Relaxed structures: Pnma LaScO3(001) on P31c Ge3N4(10-10)

1 cell of LaScO3(001) on 1 of Ge3N4(10-10), with [100] along [0001]; the film is strained by +2.6% and +1.5% in the plane and −1.5% along its normal. The learned potential PET-MAD placed the film on the substrate, for up to three pairs of terminations. DFT then relaxed up to 6 Å on each side of the interface, with the rest of the substrate held and the rest of the film rigid, and the same atoms of each slab alone.

The interface (36 Ge, 14 La, 48 N, 42 O and 14 Sc atoms), relaxed in r2SCAN+rVV10:
154
Lattice="5.9356 0 0 0 8.2073 0 0 0 53.76" pbc="T T F"
Ge 5.858 0.799 6.633
N 1.714 1.063 6.779
N 2.252 4.078 6.988
N 0.108 7.285 7.215
N 4.511 1.734 7.264
Ge 2.747 2.467 7.328
N 3.145 6.63 7.605
Ge 1.814 7.738 7.875
Ge 4.748 6.827 8.437
Ge 2.812 4.948 8.451
Ge 4.685 1.698 9.176
N 4.598 5.161 9.163
N 3.068 2.528 9.278
N 1.698 0.004 9.65
N 0.208 2.604 9.685
N 4.726 8.18 9.684
N 1.564 5.278 9.827
Ge 1.727 1.727 10.23
Ge 5.91 4.372 10.164
Ge 1.751 6.816 10.812
Ge 4.731 7.851 11.456
N 0.26 6.886 11.874
N 3.227 6.915 11.89
N 5.563 4.104 11.988
N 1.616 1.777 12.06
N 4.583 1.226 12.378
Ge 5.935 2.436 12.668
Ge 5.935 5.526 13.092
Ge 2.967 1.423 13.253
Ge 2.967 6.54 13.677
N 1.616 5.329 13.967
N 4.583 5.88 14.285
N 2.595 0 14.357
N 0.26 2.811 14.454
N 3.227 2.782 14.471
Ge 1.762 3.767 14.925
Ge 4.73 2.712 15.534
Ge 2.967 0.245 16.141
Ge 4.73 5.831 16.117
N 4.583 1.101 16.408
N 1.767 4.104 16.726
N 4.735 4.104 16.726
N 0.26 6.717 16.743
N 3.227 6.717 16.71
N 1.616 1.101 17.044
Ge 5.935 0.245 17.311
Ge 1.762 5.831 17.335
Ge 1.762 2.712 17.918
Ge 4.73 3.767 18.527
N 0.26 2.782 18.982
N 3.227 2.811 18.998
N 5.563 0 19.096
N 1.616 5.88 19.167
N 4.583 5.329 19.486
Ge 5.935 6.54 19.775
Ge 5.935 1.423 20.2
Ge 2.967 5.526 20.36
Ge 2.967 2.436 20.785
N 1.616 1.226 21.075
N 4.583 1.777 21.393
N 2.595 4.104 21.465
N 0.26 6.915 21.562
N 3.227 6.886 21.579
Ge 1.762 7.861 22.028
Ge 4.729 6.847 22.645
Ge 4.738 1.76 23.215
Ge 2.987 4.371 23.251
N 4.588 5.247 23.527
N 4.724 0.036 23.839
N 3.238 2.63 23.812
N 0.272 2.684 23.761
N 1.762 8.191 23.821
N 1.686 5.201 24.243
Ge 1.733 1.741 24.31
Ge 0.006 4.415 24.461
Ge 1.716 6.834 25.107
Ge 4.79 7.812 25.63
N 0.164 6.69 26.008
N 1.576 1.757 26.157
N 5.441 4.048 26.159
N 3.087 7.266 26.344
Ge 5.904 2.436 26.745
N 4.632 1.109 26.769
Ge 2.814 0.802 27.051
La 5.487 5.414 28.041
O 0.24 2.877 28.479
O 0.293 7.401 28.715
O 2.579 0.981 28.805
La 5.116 0.965 29.708
Sc 1.967 3.058 29.669
O 1.899 5.09 29.658
Sc 1.989 7.129 29.704
O 3.63 2.629 30.767
O 3.72 7.564 30.756
O 0.805 2.539 31.172
O 0.927 7.547 31.344
O 5.296 5.085 31.967
Sc 4.968 3.114 32.331
Sc 4.995 7.069 32.346
La 2.368 0.991 32.367
La 1.696 5.114 32.476
O 4.815 0.99 32.882
O 3.233 3.481 33.498
O 3.243 6.699 33.504
O 0.292 3.478 34.044
O 0.294 6.694 34.041
O 1.849 0.983 34.612
La 4.724 5.087 35.084
La 5.321 0.984 35.25
Sc 2.055 3.034 35.167
Sc 2.055 7.14 35.167
O 2.261 5.087 35.722
O 3.816 2.591 36.293
O 3.819 7.58 36.29
O 0.848 2.589 36.836
O 0.85 7.584 36.836
O 5.23 5.087 37.406
La 2.354 0.983 37.877
Sc 5.023 3.034 37.962
La 1.757 5.087 38.044
Sc 5.024 7.139 37.96
O 4.816 0.983 38.516
O 3.261 3.477 39.085
O 3.259 6.697 39.085
O 0.292 3.478 39.631
O 0.294 6.694 39.628
O 1.849 0.983 40.199
La 4.724 5.087 40.671
La 5.321 0.984 40.837
Sc 2.055 3.034 40.754
Sc 2.055 7.14 40.754
O 2.261 5.087 41.309
O 3.816 2.591 41.88
O 3.819 7.58 41.877
O 0.824 2.565 42.401
O 0.826 7.609 42.401
O 5.234 5.088 43.008
La 2.358 0.985 43.44
Sc 5.043 3.036 43.542
Sc 5.043 7.139 43.542
La 1.715 5.086 43.673
O 4.795 0.984 44.1
O 3.173 3.318 44.505
O 3.173 6.854 44.504
O 0.308 3.461 45.23
O 0.311 6.707 45.227
O 1.771 0.985 46.065
Sc 2.261 3.053 46.238
Sc 2.262 7.125 46.235
La 5.181 0.991 46.371
La 4.771 5.091 46.41
O 2.323 5.088 46.558
O 4.069 2.873 47.143
O 4.072 7.303 47.137

The strained slab of Pnma LaScO3(001) alone (14 La, 42 O and 14 Sc atoms), relaxed in r2SCAN+rVV10:
70
Lattice="5.9356 0 0 0 8.2073 0 0 0 32" pbc="T T F"
O 0.055 3.202 6.816
O 0.055 6.976 6.815
O 1.812 0.986 7.415
La 5.285 0.986 7.58
La 4.862 5.09 7.584
Sc 1.859 3.019 7.718
Sc 1.86 7.159 7.718
O 2.324 5.089 7.917
O 3.807 2.639 8.713
O 3.808 7.538 8.712
O 0.94 2.75 9.452
O 0.94 7.427 9.451
O 5.245 5.089 9.866
La 2.392 0.985 10.291
Sc 5.008 3.04 10.414
Sc 5.008 7.137 10.413
La 1.758 5.089 10.509
O 4.831 0.985 10.918
O 3.282 3.486 11.55
O 3.283 6.691 11.549
O 0.294 3.48 12.082
O 0.295 6.696 12.079
O 1.851 0.985 12.65
La 4.726 5.089 13.122
Sc 2.057 3.035 13.205
Sc 2.057 7.142 13.205
La 5.323 0.985 13.288
O 2.263 5.088 13.76
O 3.818 2.593 14.33
O 3.821 7.582 14.328
O 0.85 2.59 14.874
O 0.852 7.586 14.874
O 5.232 5.088 15.444
La 2.356 0.984 15.915
Sc 5.025 3.036 15.999
Sc 5.025 7.141 15.998
La 1.759 5.088 16.081
O 4.818 0.984 16.554
O 3.263 3.478 17.122
O 3.261 6.698 17.123
O 0.294 3.48 17.669
O 0.295 6.696 17.666
O 1.851 0.985 18.237
La 4.726 5.089 18.709
Sc 2.057 3.035 18.792
Sc 2.057 7.142 18.792
La 5.323 0.985 18.875
O 2.263 5.088 19.347
O 3.818 2.593 19.918
O 3.821 7.582 19.915
O 0.826 2.567 20.439
O 0.828 7.61 20.439
O 5.236 5.089 21.046
La 2.36 0.986 21.478
Sc 5.044 3.037 21.58
Sc 5.045 7.141 21.58
La 1.717 5.088 21.71
O 4.796 0.986 22.138
O 3.175 3.319 22.543
O 3.175 6.855 22.541
O 0.31 3.462 23.268
O 0.313 6.708 23.265
O 1.773 0.986 24.103
Sc 2.263 3.055 24.276
Sc 2.264 7.126 24.273
La 5.183 0.993 24.409
La 4.773 5.093 24.447
O 2.325 5.09 24.595
O 4.071 2.874 25.18
O 4.074 7.304 25.175

The interface (36 Ge, 14 La, 48 N, 42 O and 14 Sc atoms), relaxed in r2SCAN+rVV10:
154
Lattice="5.9356 0 0 0 8.2073 0 0 0 53.76" pbc="T T F"
Ge 5.858 0.799 6.84
N 1.714 1.063 6.987
N 2.252 4.078 7.196
N 0.108 7.285 7.422
N 4.511 1.734 7.471
Ge 2.747 2.467 7.535
N 3.145 6.63 7.813
Ge 1.814 7.738 8.082
Ge 4.748 6.827 8.645
Ge 2.812 4.948 8.658
Ge 4.685 1.698 9.384
N 4.598 5.161 9.37
N 3.068 2.528 9.485
N 1.698 0.004 9.857
N 0.208 2.604 9.892
N 4.726 8.18 9.892
N 1.564 5.278 10.034
Ge 1.727 1.727 10.437
Ge 5.91 4.372 10.371
Ge 1.751 6.816 11.02
Ge 4.731 7.851 11.664
N 0.26 6.886 12.081
N 3.227 6.915 12.098
N 5.563 4.104 12.195
N 1.616 1.777 12.267
N 4.583 1.226 12.585
Ge 5.935 2.436 12.875
Ge 5.935 5.526 13.299
Ge 2.967 1.423 13.46
Ge 2.967 6.54 13.884
N 1.616 5.329 14.174
N 4.583 5.88 14.492
N 2.595 0 14.564
N 0.26 2.811 14.662
N 3.227 2.782 14.678
Ge 1.762 3.767 15.133
Ge 4.73 2.712 15.742
Ge 2.967 0.245 16.349
Ge 4.73 5.831 16.324
N 4.583 1.101 16.616
N 1.767 4.104 16.934
N 4.735 4.104 16.934
N 3.227 6.717 16.917
N 0.26 6.717 16.95
N 1.616 1.101 17.252
Ge 5.935 0.245 17.519
Ge 1.762 5.831 17.543
Ge 1.762 2.712 18.125
Ge 4.73 3.767 18.735
N 0.26 2.782 19.189
N 3.227 2.811 19.206
N 5.563 0 19.303
N 1.616 5.88 19.375
N 4.583 5.329 19.693
Ge 5.935 6.54 19.983
Ge 5.935 1.423 20.407
Ge 2.967 5.526 20.568
Ge 2.967 2.436 20.992
N 1.616 1.226 21.282
N 4.583 1.777 21.6
N 2.595 4.104 21.672
N 0.26 6.915 21.769
N 3.227 6.886 21.786
Ge 1.761 7.856 22.2
Ge 4.723 6.806 22.864
Ge 4.666 1.73 23.433
Ge 2.931 4.38 23.5
N 4.503 5.303 23.927
N 1.735 0.006 23.954
N 4.688 0.002 24.018
N 3.148 2.614 23.958
N 0.037 2.585 24.393
Ge 1.68 1.734 24.491
N 1.598 5.177 24.467
Ge 1.775 6.848 25.18
Ge 5.809 4.911 25.267
Ge 4.752 7.691 25.792
N 0.201 6.616 26.116
N 1.557 1.759 26.324
Ge 5.708 2.383 26.314
N 3.043 7.266 26.404
N 5.423 4.038 26.844
N 4.696 0.997 26.889
Ge 2.849 0.803 27.076
O 2.621 4.403 28.395
O 2.575 0.71 28.767
Sc 4.46 4.573 29.125
La 1.847 6.467 29.064
O 4.326 6.622 29.11
La 1.365 2.774 29.376
Sc 4.616 0.406 29.518
O 4.9 2.512 29.645
O 0.506 4.92 30.302
O 0.467 8.18 30.393
O 3.523 4.772 31.018
O 3.626 0.218 31.209
O 1.845 2.52 31.588
La 4.95 6.518 31.945
Sc 1.686 0.448 32.082
Sc 1.722 4.597 32.106
La 4.348 2.528 32.164
O 1.515 6.608 32.585
O 5.914 0.935 33.235
O 5.863 4.183 33.186
O 2.894 0.92 33.745
O 2.896 4.136 33.742
O 4.451 6.633 34.313
La 1.39 2.529 34.785
Sc 4.657 0.476 34.868
Sc 4.657 4.582 34.868
La 1.988 6.633 34.951
O 4.864 2.529 35.423
O 0.483 0.034 35.994
O 0.486 5.023 35.991
O 3.45 0.031 36.537
O 3.453 5.026 36.537
O 1.897 2.529 37.107
La 4.956 6.632 37.579
Sc 1.69 0.476 37.663
La 4.359 2.529 37.745
Sc 1.69 4.582 37.661
O 1.483 6.632 38.217
O 5.863 0.919 38.786
O 5.862 4.139 38.786
O 2.894 0.92 39.332
O 2.896 4.136 39.329
O 4.451 6.633 39.9
La 1.39 2.529 40.372
Sc 4.657 0.476 40.455
Sc 4.657 4.582 40.455
La 1.988 6.633 40.538
O 4.864 2.529 41.011
O 0.483 0.034 41.581
O 0.486 5.023 41.578
O 3.471 5.015 42.149
O 3.433 8.166 42.065
O 1.861 2.562 42.662
Sc 1.687 0.49 43.219
Sc 1.722 4.567 43.238
La 4.956 6.626 43.212
La 4.435 2.549 43.324
O 1.498 6.631 43.789
O 5.785 4.303 44.271
O 0.064 0.837 44.516
O 3.087 1.106 44.587
O 2.871 4.196 45.028
O 4.417 6.629 45.742
Sc 4.869 4.503 46.02
Sc 4.263 0.569 46.052
La 1.432 2.407 46.081
La 1.889 6.442 46.071
O 4.922 2.465 46.438
O 0.708 4.686 46.921
O 2.462 0.377 46.992

The strained slab of Pnma LaScO3(001) alone (14 La, 42 O and 14 Sc atoms), relaxed in r2SCAN+rVV10:
70
Lattice="5.9356 0 0 0 8.2073 0 0 0 32" pbc="T T F"
O 2.655 0.646 6.743
O 2.655 4.42 6.742
O 4.412 6.637 7.343
La 1.526 2.534 7.511
La 1.949 6.637 7.506
Sc 4.459 0.463 7.645
Sc 4.46 4.603 7.644
O 4.926 2.533 7.843
O 0.472 0.083 8.64
O 0.473 4.981 8.639
O 3.541 0.195 9.379
O 3.541 4.87 9.379
O 1.91 2.532 9.793
La 4.993 6.636 10.217
Sc 1.674 0.484 10.341
Sc 1.674 4.58 10.341
La 4.359 2.532 10.437
O 1.497 6.636 10.845
O 5.884 0.93 11.477
O 5.884 4.134 11.476
O 2.895 0.923 12.009
O 2.897 4.139 12.006
O 4.453 6.635 12.577
La 1.392 2.532 13.049
Sc 4.659 0.478 13.132
Sc 4.659 4.585 13.132
La 1.989 6.636 13.215
O 4.865 2.531 13.687
O 0.484 0.036 14.257
O 0.487 5.025 14.255
O 3.452 0.033 14.801
O 3.454 5.029 14.801
O 1.898 2.531 15.371
La 4.957 6.635 15.842
Sc 1.691 0.479 15.926
Sc 1.692 4.584 15.925
La 4.361 2.531 16.009
O 1.484 6.635 16.481
O 5.865 0.921 17.049
O 5.863 4.141 17.05
O 2.895 0.923 17.596
O 2.897 4.139 17.593
O 4.453 6.635 18.164
La 1.392 2.532 18.636
Sc 4.659 0.478 18.719
Sc 4.659 4.585 18.719
La 1.989 6.636 18.802
O 4.865 2.531 19.274
O 0.484 0.036 19.845
O 0.487 5.025 19.842
O 3.434 8.169 20.329
O 3.472 5.018 20.413
O 1.862 2.564 20.926
Sc 1.688 0.492 21.483
Sc 1.723 4.569 21.502
La 4.957 6.629 21.476
La 4.436 2.551 21.588
O 1.5 6.633 22.053
O 5.786 4.305 22.534
O 0.066 0.839 22.78
O 3.088 1.109 22.851
O 2.872 4.198 23.292
O 4.418 6.631 24.006
Sc 4.265 0.572 24.316
La 1.434 2.41 24.345
Sc 4.87 4.506 24.284
La 1.89 6.445 24.334
O 4.923 2.468 24.701
O 0.709 4.688 25.185
O 2.463 0.379 25.256
